Relaxed structures: Mo(110) on Al2O3(01−12) (corundum structure)

The metal film is strained to fit the substrate, and the learned potential PET-MAD placed it. DFT then relaxed the substrate's upper half and the film's two nearest planes, with the rest of the film rigid.

The substrate's slab alone (36 Al and 54 O atoms), relaxed in r2SCAN+rVV10:
90
Lattice="0 5.1205 0 -14.2563 0 0 0 0 28.8959" pbc="T T F"
O -13.491 1.453 5.5
O -8.739 1.453 5.5
O -3.987 1.453 5.5
O -12.646 4.013 5.5
O -7.894 4.013 5.5
O -3.142 4.013 5.5
Al -12.015 0.559 5.905
Al -7.263 0.559 5.905
Al -2.511 0.559 5.905
Al -14.122 3.12 5.905
Al -9.37 3.12 5.905
Al -4.618 3.12 5.905
O -10.951 2.035 6.42
O -6.199 2.035 6.42
O -1.447 2.035 6.42
O -10.434 4.595 6.42
O -5.682 4.595 6.42
O -0.93 4.595 6.42
Al -9.52 0.916 7.186
Al -4.768 0.916 7.186
Al -0.016 0.916 7.186
Al -11.865 3.477 7.186
Al -7.113 3.477 7.186
Al -2.361 3.477 7.186
O -12.614 0.176 7.635
O -7.862 0.176 7.635
O -3.11 0.176 7.635
O -13.524 2.736 7.635
O -8.771 2.736 7.635
O -4.019 2.736 7.635
O -10.242 1.002 8.912
O -5.49 1.002 8.912
O -0.738 1.002 8.912
O -11.143 3.562 8.912
O -6.391 3.562 8.912
O -1.639 3.562 8.912
Al -11.883 0.23 9.304
Al -7.13 0.23 9.304
Al -2.378 0.23 9.304
Al -14.255 2.791 9.304
Al -9.502 2.791 9.304
Al -4.75 2.791 9.304
O -12.8 1.672 9.998
O -8.048 1.672 9.998
O -3.296 1.672 9.998
O -13.336 4.233 9.998
O -8.584 4.233 9.998
O -3.832 4.233 9.998
Al -14.255 0.554 10.691
Al -9.502 0.554 10.691
Al -4.75 0.554 10.691
Al -11.882 3.115 10.691
Al -7.13 3.115 10.691
Al -2.378 3.115 10.691
O -10.242 2.343 11.082
O -5.49 2.343 11.082
O -0.738 2.343 11.082
O -11.143 4.903 11.082
O -6.391 4.903 11.082
O -1.639 4.903 11.082
O -13.524 0.609 12.359
O -8.772 0.609 12.359
O -4.02 0.609 12.359
O -12.613 3.169 12.359
O -7.861 3.169 12.359
O -3.109 3.169 12.359
Al -9.52 2.429 12.808
Al -4.768 2.429 12.808
Al -0.016 2.429 12.808
Al -11.865 4.989 12.808
Al -7.113 4.989 12.808
Al -2.361 4.989 12.808
O -10.951 1.31 13.573
O -6.199 1.31 13.573
O -1.447 1.31 13.573
O -10.434 3.87 13.573
O -5.682 3.87 13.573
O -0.93 3.87 13.573
Al -14.122 0.226 14.088
Al -9.37 0.226 14.088
Al -4.618 0.226 14.088
Al -12.015 2.786 14.088
Al -7.263 2.786 14.088
Al -2.511 2.786 14.088
O -13.491 1.893 14.493
O -8.739 1.893 14.493
O -3.987 1.893 14.493
O -12.646 4.453 14.493
O -7.894 4.453 14.493
O -3.142 4.453 14.493

The strained film alone (44 Mo atoms), relaxed in r2SCAN+rVV10:
44
Lattice="0 5.1205 0 -14.2563 0 0 0 0 28.8959" pbc="T T F"
Mo -0.604 0.009 16.764
Mo -12.268 0.475 16.764
Mo -9.676 0.94 16.764
Mo -7.084 1.406 16.764
Mo -4.492 1.871 16.764
Mo -1.9 2.337 16.764
Mo -13.564 2.802 16.764
Mo -10.972 3.268 16.764
Mo -8.38 3.733 16.764
Mo -5.788 4.199 16.764
Mo -3.196 4.664 16.764
Mo -7.735 0.002 18.964
Mo -5.143 0.467 18.964
Mo -2.551 0.933 18.964
Mo -14.215 1.398 18.964
Mo -11.623 1.864 18.964
Mo -9.031 2.329 18.964
Mo -6.439 2.795 18.964
Mo -3.847 3.26 18.964
Mo -1.255 3.726 18.964
Mo -12.919 4.191 18.964
Mo -10.327 4.657 18.964
Mo -0.606 0.003 21.229
Mo -12.27 0.469 21.229
Mo -9.678 0.934 21.229
Mo -7.086 1.4 21.229
Mo -4.494 1.865 21.229
Mo -1.902 2.331 21.229
Mo -13.566 2.796 21.229
Mo -10.974 3.262 21.229
Mo -8.382 3.727 21.229
Mo -5.79 4.193 21.229
Mo -3.198 4.658 21.229
Mo -7.734 0.003 23.451
Mo -5.142 0.469 23.451
Mo -2.55 0.934 23.451
Mo -14.214 1.4 23.451
Mo -11.622 1.865 23.451
Mo -9.03 2.331 23.451
Mo -6.438 2.796 23.451
Mo -3.846 3.262 23.451
Mo -1.254 3.727 23.451
Mo -12.918 4.193 23.451
Mo -10.326 4.658 23.451
